Relaxed structures: P63/mmc Ti3SiC2(0001) on F-43m InP(110)

12 cells of Ti3SiC2(0001) on 4 of InP(110), with [11-20] along [001]; the film is strained by +4.5% and −4.0% in the plane and −0.2% along its normal. The learned potential PET-MAD placed the film on the substrate, for up to three pairs of terminations. DFT then relaxed up to 6 Å on each side of the interface, with the rest of the substrate held and the rest of the film rigid, and the same atoms of each slab alone.

The interface (48 C, 44 In, 44 P, 24 Si and 72 Ti atoms), relaxed in r2SCAN+rVV10:
232
Lattice="0 5.886 0 -16.6482 0 0 0 0 53.76" pbc="T T F"
P -14.569 4.235 7.365
P -10.407 4.235 7.365
P -6.245 4.235 7.365
P -2.083 4.235 7.365
In -12.489 5.468 8.027
In -8.327 5.468 8.027
In -4.165 5.468 8.027
In -0.003 5.468 8.027
In -14.565 2.93 9.586
In -10.403 2.93 9.586
In -6.24 2.93 9.586
In -2.079 2.93 9.586
P -16.646 1.466 9.686
P -12.484 1.466 9.686
P -8.322 1.466 9.686
P -4.16 1.466 9.686
P -14.566 4.383 11.72
P -10.404 4.383 11.72
P -6.242 4.383 11.72
P -2.08 4.383 11.72
In -16.646 5.865 11.78
In -12.484 5.865 11.78
In -8.322 5.865 11.78
In -4.16 5.865 11.78
P -12.486 1.472 13.826
P -8.324 1.472 13.826
P -4.162 1.472 13.826
P 0 1.472 13.826
In -14.567 2.943 13.826
In -10.405 2.943 13.826
In -6.243 2.943 13.826
In -2.081 2.943 13.826
In -12.486 0 15.907
In -8.324 0 15.907
In -4.162 0 15.907
In 0 0 15.907
P -14.567 4.415 15.907
P -10.405 4.415 15.907
P -6.243 4.415 15.907
P -2.081 4.415 15.907
P -12.486 1.472 17.988
P -8.324 1.472 17.988
P -4.162 1.472 17.988
P 0 1.472 17.988
In -14.567 2.943 17.988
In -10.405 2.943 17.988
In -6.243 2.943 17.988
In -2.081 2.943 17.988
In -12.486 0 20.069
In -8.324 0 20.069
In -4.162 0 20.069
In 0 0 20.069
P -14.567 4.415 20.069
P -10.405 4.415 20.069
P -6.243 4.415 20.069
P -2.081 4.415 20.069
P -12.486 1.472 22.15
P -8.324 1.472 22.15
P -4.162 1.472 22.15
P 0 1.472 22.15
In -14.567 2.943 22.15
In -10.405 2.943 22.15
In -6.243 2.943 22.15
In -2.081 2.943 22.15
In -8.36 5.796 24.147
In -16.613 0.046 24.231
In -4.125 0.002 24.206
P -6.228 4.449 24.21
P -2.034 4.472 24.226
In -12.472 5.823 24.189
P -10.407 4.304 24.319
P -14.572 4.406 24.266
P -4.119 1.695 26.083
P -12.509 1.425 26.235
P -0.032 1.621 26.237
In -6.353 2.919 26.222
P -8.264 1.24 26.26
In -10.335 2.768 26.425
In -14.529 3.005 26.43
In -2.078 3.182 26.425
In -12.469 0.252 28.449
In -7.231 0.317 28.412
In -16.571 0.367 28.37
In -4.161 0.887 28.41
P -2.175 4.348 28.738
P -14.765 4.362 28.651
P -6.676 3.215 28.794
P -10.472 3.38 28.876
Ti -8.617 3.071 30.613
Ti -3.047 0.099 30.738
Ti -14.227 0.15 30.692
Ti -5.864 1.635 30.656
Ti -11.391 1.666 30.725
Ti -14.223 3.06 30.695
Ti -3.049 3.075 30.693
Ti -11.401 4.567 30.747
Ti -5.905 4.578 30.665
Ti -0.314 4.575 30.662
Ti -8.666 0.158 30.793
Ti -0.296 1.631 30.794
C -4.897 0.155 31.741
C -4.921 3.105 31.723
C -13.276 4.55 31.736
C -7.706 4.558 31.748
C -16.033 0.146 31.795
C -10.488 0.161 31.775
C -13.231 1.605 31.752
C -7.696 1.617 31.763
C -2.131 1.606 31.755
C -16.008 3.109 31.768
C -10.471 3.102 31.829
C -2.135 4.533 31.811
Ti -1.221 0.135 33.081
Ti -12.338 0.152 33.067
Ti -6.762 0.156 33.062
Ti -15.092 1.618 33.082
Ti -9.548 1.634 33.076
Ti -4.01 1.619 33.054
Ti -12.338 3.089 33.072
Ti -6.774 3.091 33.051
Ti -1.224 3.095 33.083
Ti -15.098 4.566 33.065
Ti -9.552 4.553 33.078
Ti -4.008 4.558 33.058
C -14.179 0.148 34.34
C -3.082 0.148 34.341
C -8.629 0.151 34.348
C -11.406 1.617 34.343
C -5.855 1.621 34.332
C -0.304 1.618 34.349
C -14.178 3.091 34.342
C -8.623 3.094 34.336
C -3.082 3.087 34.336
C -11.408 4.564 34.342
C -5.854 4.563 34.333
C -0.304 4.561 34.345
Ti -16.019 0.148 35.441
Ti -10.47 0.148 35.441
Ti -4.92 0.148 35.441
Ti -13.244 1.619 35.441
Ti -7.695 1.619 35.441
Ti -2.146 1.619 35.441
Ti -16.019 3.091 35.441
Ti -10.47 3.091 35.441
Ti -4.92 3.091 35.441
Ti -13.244 4.562 35.441
Ti -7.695 4.562 35.441
Ti -2.146 4.562 35.441
Si -12.265 0.15 37.459
Si -6.715 0.15 37.459
Si -1.166 0.15 37.459
Si -15.039 1.622 37.459
Si -9.49 1.622 37.459
Si -3.941 1.622 37.459
Si -12.265 3.094 37.459
Si -6.715 3.094 37.459
Si -1.166 3.094 37.459
Si -15.039 4.565 37.459
Si -9.49 4.565 37.459
Si -3.941 4.565 37.459
Ti -16.017 0.151 39.478
Ti -10.468 0.151 39.478
Ti -4.919 0.151 39.478
Ti -13.243 1.622 39.478
Ti -7.693 1.622 39.478
Ti -2.144 1.622 39.478
Ti -16.017 3.094 39.478
Ti -10.468 3.094 39.478
Ti -4.919 3.094 39.478
Ti -13.243 4.565 39.478
Ti -7.693 4.565 39.478
Ti -2.144 4.565 39.478
C -14.177 0.149 40.583
C -8.627 0.149 40.583
C -3.078 0.149 40.583
C -11.402 1.621 40.583
C -5.853 1.621 40.583
C -0.303 1.621 40.583
C -14.177 3.092 40.583
C -8.627 3.092 40.583
C -3.078 3.092 40.583
C -11.402 4.564 40.583
C -5.853 4.564 40.583
C -0.303 4.564 40.583
Ti -12.33 0.15 41.869
Ti -6.781 0.15 41.869
Ti -1.232 0.15 41.869
Ti -15.105 1.622 41.869
Ti -9.556 1.622 41.869
Ti -4.006 1.622 41.869
Ti -12.33 3.093 41.869
Ti -6.781 3.093 41.869
Ti -1.232 3.093 41.869
Ti -15.105 4.565 41.869
Ti -9.556 4.565 41.869
Ti -4.006 4.565 41.869
C -16.027 0.148 43.151
C -10.478 0.148 43.151
C -4.928 0.148 43.151
C -13.253 1.62 43.151
C -7.703 1.62 43.151
C -2.154 1.62 43.151
C -16.027 3.092 43.151
C -10.478 3.092 43.151
C -4.928 3.092 43.151
C -13.253 4.563 43.151
C -7.703 4.563 43.151
C -2.154 4.563 43.151
Ti -14.184 0.151 44.26
Ti -8.635 0.151 44.26
Ti -3.085 0.151 44.26
Ti -11.409 1.622 44.26
Ti -5.86 1.622 44.26
Ti -0.31 1.622 44.26
Ti -14.184 3.094 44.26
Ti -8.635 3.094 44.26
Ti -3.085 3.094 44.26
Ti -11.409 4.565 44.26
Ti -5.86 4.565 44.26
Ti -0.31 4.565 44.26
Si -12.373 0.15 46.403
Si -6.823 0.15 46.403
Si -1.274 0.15 46.403
Si -15.147 1.621 46.403
Si -9.598 1.621 46.403
Si -4.048 1.621 46.403
Si -12.373 3.093 46.403
Si -6.823 3.093 46.403
Si -1.274 3.093 46.403
Si -15.147 4.564 46.403
Si -9.598 4.564 46.403
Si -4.048 4.564 46.403

The strained slab of P63/mmc Ti3SiC2(0001) alone (48 C, 24 Si and 72 Ti atoms), relaxed in r2SCAN+rVV10:
144
Lattice="0 5.886 0 -16.6482 0 0 0 0 28.8" pbc="T T F"
Ti -14.167 0.164 6.566
Ti -8.618 0.164 6.566
Ti -3.069 0.164 6.566
Ti -11.393 1.636 6.566
Ti -5.843 1.636 6.565
Ti -0.294 1.636 6.567
Ti -14.167 3.107 6.566
Ti -8.617 3.107 6.566
Ti -3.069 3.107 6.566
Ti -11.393 4.579 6.566
Ti -5.843 4.579 6.565
Ti -0.294 4.579 6.566
C -15.995 0.164 7.584
C -10.447 0.164 7.584
C -4.898 0.164 7.584
C -13.221 1.636 7.584
C -7.672 1.636 7.584
C -2.123 1.636 7.584
C -15.996 3.107 7.584
C -10.446 3.107 7.584
C -4.897 3.107 7.585
C -13.221 4.579 7.584
C -7.672 4.579 7.584
C -2.122 4.579 7.583
Ti -12.31 0.164 8.925
Ti -6.76 0.164 8.925
Ti -1.211 0.164 8.924
Ti -15.085 1.636 8.924
Ti -9.535 1.636 8.925
Ti -3.986 1.636 8.925
Ti -12.309 3.107 8.925
Ti -6.761 3.107 8.925
Ti -1.211 3.107 8.924
Ti -15.084 4.579 8.925
Ti -9.535 4.579 8.924
Ti -3.985 4.579 8.924
C -14.159 0.165 10.184
C -8.61 0.165 10.184
C -3.061 0.165 10.184
C -11.385 1.636 10.184
C -5.835 1.636 10.185
C -0.286 1.636 10.184
C -14.159 3.108 10.184
C -8.61 3.108 10.184
C -3.061 3.108 10.184
C -11.385 4.579 10.185
C -5.835 4.579 10.184
C -0.286 4.579 10.184
Ti -15.997 0.164 11.286
Ti -10.447 0.164 11.286
Ti -4.898 0.164 11.286
Ti -13.222 1.636 11.286
Ti -7.673 1.636 11.286
Ti -2.123 1.636 11.286
Ti -15.997 3.107 11.286
Ti -10.447 3.107 11.286
Ti -4.898 3.107 11.286
Ti -13.222 4.579 11.286
Ti -7.673 4.579 11.286
Ti -2.123 4.579 11.286
Si -12.242 0.167 13.304
Si -6.693 0.167 13.304
Si -1.143 0.167 13.304
Si -15.017 1.638 13.304
Si -9.468 1.638 13.304
Si -3.918 1.638 13.304
Si -12.242 3.11 13.304
Si -6.693 3.11 13.304
Si -1.143 3.11 13.304
Si -15.017 4.581 13.304
Si -9.468 4.581 13.304
Si -3.918 4.581 13.304
Ti -15.995 0.167 15.323
Ti -10.446 0.167 15.323
Ti -4.896 0.167 15.323
Ti -13.22 1.639 15.323
Ti -7.671 1.639 15.323
Ti -2.122 1.639 15.323
Ti -15.995 3.11 15.323
Ti -10.446 3.11 15.323
Ti -4.896 3.11 15.323
Ti -13.22 4.582 15.323
Ti -7.671 4.582 15.323
Ti -2.122 4.582 15.323
C -14.154 0.166 16.428
C -8.605 0.166 16.428
C -3.055 0.166 16.428
C -11.38 1.637 16.428
C -5.83 1.637 16.428
C -0.281 1.637 16.428
C -14.154 3.109 16.428
C -8.605 3.109 16.428
C -3.055 3.109 16.428
C -11.38 4.58 16.428
C -5.83 4.58 16.428
C -0.281 4.58 16.428
Ti -12.308 0.167 17.714
Ti -6.759 0.167 17.714
Ti -1.209 0.167 17.714
Ti -15.083 1.638 17.714
Ti -9.533 1.638 17.714
Ti -3.984 1.638 17.714
Ti -12.308 3.11 17.714
Ti -6.759 3.11 17.714
Ti -1.209 3.11 17.714
Ti -15.083 4.581 17.714
Ti -9.533 4.581 17.714
Ti -3.984 4.581 17.714
C -16.005 0.165 18.996
C -10.456 0.165 18.996
C -4.906 0.165 18.996
C -13.23 1.636 18.996
C -7.681 1.636 18.996
C -2.131 1.636 18.996
C -16.005 3.108 18.996
C -10.456 3.108 18.996
C -4.906 3.108 18.996
C -13.23 4.58 18.996
C -7.681 4.58 18.996
C -2.131 4.58 18.996
Ti -14.162 0.167 20.104
Ti -8.612 0.167 20.104
Ti -3.063 0.167 20.104
Ti -11.387 1.639 20.104
Ti -5.838 1.639 20.104
Ti -0.288 1.639 20.104
Ti -14.162 3.11 20.104
Ti -8.612 3.11 20.104
Ti -3.063 3.11 20.104
Ti -11.387 4.582 20.104
Ti -5.838 4.582 20.104
Ti -0.288 4.582 20.104
Si -12.35 0.166 22.248
Si -6.801 0.166 22.248
Si -1.252 0.166 22.248
Si -15.125 1.637 22.248
Si -9.576 1.637 22.248
Si -4.026 1.637 22.248
Si -12.35 3.109 22.248
Si -6.801 3.109 22.248
Si -1.252 3.109 22.248
Si -15.125 4.58 22.248
Si -9.576 4.58 22.248
Si -4.026 4.58 22.248

The interface (48 C, 44 In, 44 P, 24 Si and 72 Ti atoms), relaxed in r2SCAN+rVV10:
232
Lattice="0 5.886 0 -16.6482 0 0 0 0 51.84" pbc="T T F"
P -14.569 4.235 6.529
P -10.407 4.235 6.529
P -6.245 4.235 6.529
P -2.083 4.235 6.529
In -12.489 5.468 7.19
In -8.327 5.468 7.19
In -4.165 5.468 7.19
In -0.003 5.468 7.19
In -14.565 2.93 8.75
In -10.403 2.93 8.75
In -6.24 2.93 8.75
In -2.079 2.93 8.75
P -16.646 1.466 8.85
P -12.484 1.466 8.85
P -8.322 1.466 8.85
P -4.16 1.466 8.85
P -14.566 4.383 10.883
P -10.404 4.383 10.883
P -6.242 4.383 10.883
P -2.08 4.383 10.883
In -16.646 5.865 10.944
In -12.484 5.865 10.944
In -8.322 5.865 10.944
In -4.16 5.865 10.944
P -12.486 1.472 12.99
P -8.324 1.472 12.99
P -4.162 1.472 12.99
P 0 1.472 12.99
In -14.567 2.943 12.99
In -10.405 2.943 12.99
In -6.243 2.943 12.99
In -2.081 2.943 12.99
In -12.486 0 15.071
In -8.324 0 15.071
In -4.162 0 15.071
In 0 0 15.071
P -14.567 4.415 15.071
P -10.405 4.415 15.071
P -6.243 4.415 15.071
P -2.081 4.415 15.071
P -12.486 1.472 17.152
P -8.324 1.472 17.152
P -4.162 1.472 17.152
P 0 1.472 17.152
In -14.567 2.943 17.152
In -10.405 2.943 17.152
In -6.243 2.943 17.152
In -2.081 2.943 17.152
In -12.486 0 19.233
In -8.324 0 19.233
In -4.162 0 19.233
In 0 0 19.233
P -14.567 4.415 19.233
P -10.405 4.415 19.233
P -6.243 4.415 19.233
P -2.081 4.415 19.233
P -12.486 1.472 21.314
P -8.324 1.472 21.314
P -4.162 1.472 21.314
P 0 1.472 21.314
In -14.567 2.943 21.314
In -10.405 2.943 21.314
In -6.243 2.943 21.314
In -2.081 2.943 21.314
In -0.011 5.816 23.341
In -12.486 0.024 23.396
P -14.549 4.412 23.396
P -10.433 4.401 23.418
P -6.236 4.378 23.422
P -2.124 4.404 23.391
In -8.33 5.829 23.364
In -4.191 5.882 23.376
P -0.036 1.522 25.306
P -8.32 1.483 25.375
In -2.146 2.881 25.433
P -4.179 1.353 25.519
P -12.499 1.491 25.483
In -14.604 2.933 25.475
In -10.381 2.924 25.512
In -6.221 2.876 25.504
P -14.793 4.562 27.444
In -0.142 0.279 27.457
P -1.989 4.351 27.508
P -10.32 4.478 27.538
In -12.546 5.808 27.482
In -8.337 0.256 27.56
P -6.45 4.332 27.58
In -4.217 5.758 27.659
Si -7.116 3.482 29.64
Si -1.668 3.535 29.636
Si -14.919 3.779 29.56
Si -9.674 3.795 29.617
Si -6.927 1.071 29.723
Si -1.169 1.191 29.712
Si -4.437 1.56 29.702
Si -12.306 0.957 29.787
Si -9.816 1.416 29.773
Si -15.32 1.477 29.766
Si -4.098 3.903 29.836
Si -12.596 3.275 29.852
Ti -16.512 3.168 31.678
Ti -10.903 0.244 31.838
Ti -5.404 0.234 31.788
Ti -16.463 0.265 31.781
Ti -13.713 1.739 31.848
Ti -2.684 1.767 31.772
Ti -10.955 3.155 31.812
Ti -5.451 3.157 31.82
Ti -13.668 4.673 31.772
Ti -8.172 4.686 31.756
Ti -2.61 4.676 31.793
Ti -8.193 1.754 31.862
C -0.774 4.656 32.844
C -14.646 0.252 32.891
C -9.081 0.258 32.907
C -3.563 0.267 32.862
C -11.859 1.702 32.934
C -6.333 1.698 32.916
C -0.775 1.72 32.859
C -14.649 3.216 32.877
C -9.099 3.228 32.904
C -3.559 3.212 32.913
C -11.867 4.653 32.889
C -6.35 4.659 32.877
Ti -15.575 4.662 34.148
Ti -12.791 0.246 34.188
Ti -7.247 0.249 34.183
Ti -1.693 0.258 34.158
Ti -15.579 1.734 34.165
Ti -10.021 1.729 34.192
Ti -4.475 1.726 34.176
Ti -12.793 3.196 34.19
Ti -7.252 3.201 34.187
Ti -1.699 3.193 34.157
Ti -10.017 4.664 34.184
Ti -4.471 4.664 34.18
C -16.491 0.253 35.453
C -10.942 0.253 35.453
C -5.392 0.253 35.453
C -13.716 1.724 35.453
C -8.167 1.724 35.453
C -2.618 1.724 35.453
C -16.491 3.196 35.453
C -10.942 3.196 35.453
C -5.392 3.196 35.453
C -13.716 4.667 35.453
C -8.167 4.667 35.453
C -2.618 4.667 35.453
Ti -14.651 0.253 36.558
Ti -9.101 0.253 36.558
Ti -3.552 0.253 36.558
Ti -11.876 1.724 36.558
Ti -6.326 1.724 36.558
Ti -0.777 1.724 36.558
Ti -14.651 3.196 36.558
Ti -9.101 3.196 36.558
Ti -3.552 3.196 36.558
Ti -11.876 4.667 36.558
Ti -6.326 4.667 36.558
Ti -0.777 4.667 36.558
Si -12.854 0.251 38.578
Si -7.304 0.251 38.578
Si -1.755 0.251 38.578
Si -15.628 1.723 38.578
Si -10.079 1.723 38.578
Si -4.529 1.723 38.578
Si -12.854 3.194 38.578
Si -7.304 3.194 38.578
Si -1.755 3.194 38.578
Si -15.628 4.666 38.578
Si -10.079 4.666 38.578
Si -4.529 4.666 38.578
Ti -14.652 0.252 40.597
Ti -9.102 0.252 40.597
Ti -3.553 0.252 40.597
Ti -11.877 1.723 40.597
Ti -6.328 1.723 40.597
Ti -0.778 1.723 40.597
Ti -14.652 3.195 40.597
Ti -9.102 3.195 40.597
Ti -3.553 3.195 40.597
Ti -11.877 4.666 40.597
Ti -6.328 4.666 40.597
Ti -0.778 4.666 40.597
C -16.493 0.251 41.696
C -10.944 0.251 41.696
C -5.395 0.251 41.696
C -13.719 1.722 41.696
C -8.169 1.722 41.696
C -2.62 1.722 41.696
C -16.493 3.194 41.696
C -10.944 3.194 41.696
C -5.395 3.194 41.696
C -13.719 4.665 41.696
C -8.169 4.665 41.696
C -2.62 4.665 41.696
Ti -12.794 0.252 42.968
Ti -7.245 0.252 42.968
Ti -1.695 0.252 42.968
Ti -15.569 1.723 42.968
Ti -10.019 1.723 42.968
Ti -4.47 1.723 42.968
Ti -12.794 3.195 42.968
Ti -7.245 3.195 42.968
Ti -1.695 3.195 42.968
Ti -15.569 4.666 42.968
Ti -10.019 4.666 42.968
Ti -4.47 4.666 42.968
C -14.643 0.249 44.293
C -9.093 0.249 44.293
C -3.544 0.249 44.293
C -11.868 1.72 44.293
C -6.318 1.72 44.293
C -0.769 1.72 44.293
C -14.643 3.192 44.293
C -9.093 3.192 44.293
C -3.544 3.192 44.293
C -11.868 4.663 44.293
C -6.318 4.663 44.293
C -0.769 4.663 44.293
Ti -16.47 0.251 45.325
Ti -10.921 0.251 45.325
Ti -5.372 0.251 45.325
Ti -13.696 1.722 45.325
Ti -8.146 1.722 45.325
Ti -2.597 1.722 45.325
Ti -16.47 3.193 45.325
Ti -10.921 3.193 45.325
Ti -5.372 3.193 45.325
Ti -13.696 4.665 45.325
Ti -8.146 4.665 45.325
Ti -2.597 4.665 45.325

The strained slab of P63/mmc Ti3SiC2(0001) alone (48 C, 24 Si and 72 Ti atoms), relaxed in r2SCAN+rVV10:
144
Lattice="0 5.886 0 -16.6482 0 0 0 0 30.24" pbc="T T F"
Si -8.93 0.167 7.029
Si -12.693 1.566 7.13
Si -10.411 1.886 7.428
Si -5.252 4.681 7.398
Si -16.111 1.833 7.478
Si -14.178 3.338 7.536
Si -14.305 5.83 7.534
Si -1.436 5.78 7.548
Si -3.681 0.482 7.628
Si -1.401 3.383 7.633
Si -6.803 0.572 7.699
Si -9.814 4.099 7.737
Ti -10.965 0.223 9.591
Ti -8.209 1.704 9.618
Ti -2.586 1.672 9.645
Ti -5.427 3.14 9.639
Ti -16.484 0.216 9.664
Ti -5.384 0.227 9.743
Ti -13.811 1.688 9.7
Ti -10.983 3.154 9.734
Ti -2.59 4.634 9.686
Ti -8.179 4.666 9.664
Ti -16.473 3.169 9.75
Ti -13.79 4.625 9.774
C -9.132 0.234 10.716
C -11.932 1.665 10.749
C -3.602 3.147 10.695
C -11.921 4.646 10.731
C -14.686 0.22 10.832
C -3.542 0.22 10.795
C -6.358 1.702 10.78
C -0.774 1.683 10.768
C -9.131 3.177 10.775
C -6.327 4.616 10.759
C -0.795 4.633 10.802
C -14.671 3.154 10.852
Ti -10.046 1.689 12.048
Ti -7.282 3.16 12.034
Ti -12.811 0.218 12.07
Ti -7.27 0.223 12.054
Ti -1.715 0.216 12.063
Ti -15.595 1.685 12.083
Ti -4.482 1.691 12.064
Ti -12.818 3.152 12.078
Ti -1.718 3.156 12.064
Ti -15.605 4.638 12.089
Ti -10.04 4.641 12.059
Ti -4.486 4.625 12.058
C -16.514 0.217 13.339
C -10.965 0.217 13.339
C -5.415 0.217 13.339
C -13.739 1.689 13.339
C -8.19 1.689 13.339
C -2.64 1.689 13.339
C -16.514 3.16 13.339
C -10.965 3.16 13.339
C -5.415 3.16 13.339
C -13.739 4.632 13.339
C -8.19 4.632 13.339
C -2.64 4.632 13.339
Ti -14.673 0.217 14.444
Ti -9.124 0.217 14.444
Ti -3.575 0.217 14.444
Ti -11.899 1.689 14.444
Ti -6.349 1.689 14.444
Ti -0.8 1.689 14.444
Ti -14.673 3.16 14.444
Ti -9.124 3.16 14.444
Ti -3.575 3.16 14.444
Ti -11.899 4.632 14.444
Ti -6.349 4.632 14.444
Ti -0.8 4.632 14.444
Si -12.876 0.216 16.464
Si -7.327 0.216 16.464
Si -1.778 0.216 16.464
Si -15.651 1.687 16.464
Si -10.102 1.687 16.464
Si -4.552 1.687 16.464
Si -12.876 3.159 16.464
Si -7.327 3.159 16.464
Si -1.778 3.159 16.464
Si -15.651 4.63 16.464
Si -10.102 4.63 16.464
Si -4.552 4.63 16.464
Ti -14.675 0.216 18.483
Ti -9.125 0.216 18.483
Ti -3.576 0.216 18.483
Ti -11.9 1.688 18.483
Ti -6.351 1.688 18.483
Ti -0.801 1.688 18.483
Ti -14.675 3.159 18.483
Ti -9.125 3.159 18.483
Ti -3.576 3.159 18.483
Ti -11.9 4.63 18.483
Ti -6.351 4.63 18.483
Ti -0.801 4.63 18.483
C -16.516 0.215 19.582
C -10.967 0.215 19.582
C -5.418 0.215 19.582
C -13.742 1.687 19.582
C -8.192 1.687 19.582
C -2.643 1.687 19.582
C -16.516 3.158 19.582
C -10.967 3.158 19.582
C -5.418 3.158 19.582
C -13.742 4.63 19.582
C -8.192 4.63 19.582
C -2.643 4.63 19.582
Ti -12.817 0.216 20.854
Ti -7.267 0.216 20.854
Ti -1.718 0.216 20.854
Ti -15.591 1.688 20.854
Ti -10.042 1.688 20.854
Ti -4.493 1.688 20.854
Ti -12.817 3.159 20.854
Ti -7.267 3.159 20.854
Ti -1.718 3.159 20.854
Ti -15.591 4.631 20.854
Ti -10.042 4.631 20.854
Ti -4.493 4.631 20.854
C -14.665 0.213 22.179
C -9.116 0.213 22.179
C -3.567 0.213 22.179
C -11.891 1.685 22.179
C -6.341 1.685 22.179
C -0.792 1.685 22.179
C -14.665 3.156 22.179
C -9.116 3.156 22.179
C -3.567 3.156 22.179
C -11.891 4.628 22.179
C -6.341 4.628 22.179
C -0.792 4.628 22.179
Ti -16.493 0.215 23.212
Ti -10.944 0.215 23.212
Ti -5.394 0.215 23.212
Ti -13.719 1.687 23.212
Ti -8.169 1.687 23.212
Ti -2.62 1.687 23.212
Ti -16.493 3.158 23.212
Ti -10.944 3.158 23.212
Ti -5.394 3.158 23.212
Ti -13.719 4.63 23.212
Ti -8.169 4.63 23.212
Ti -2.62 4.63 23.212
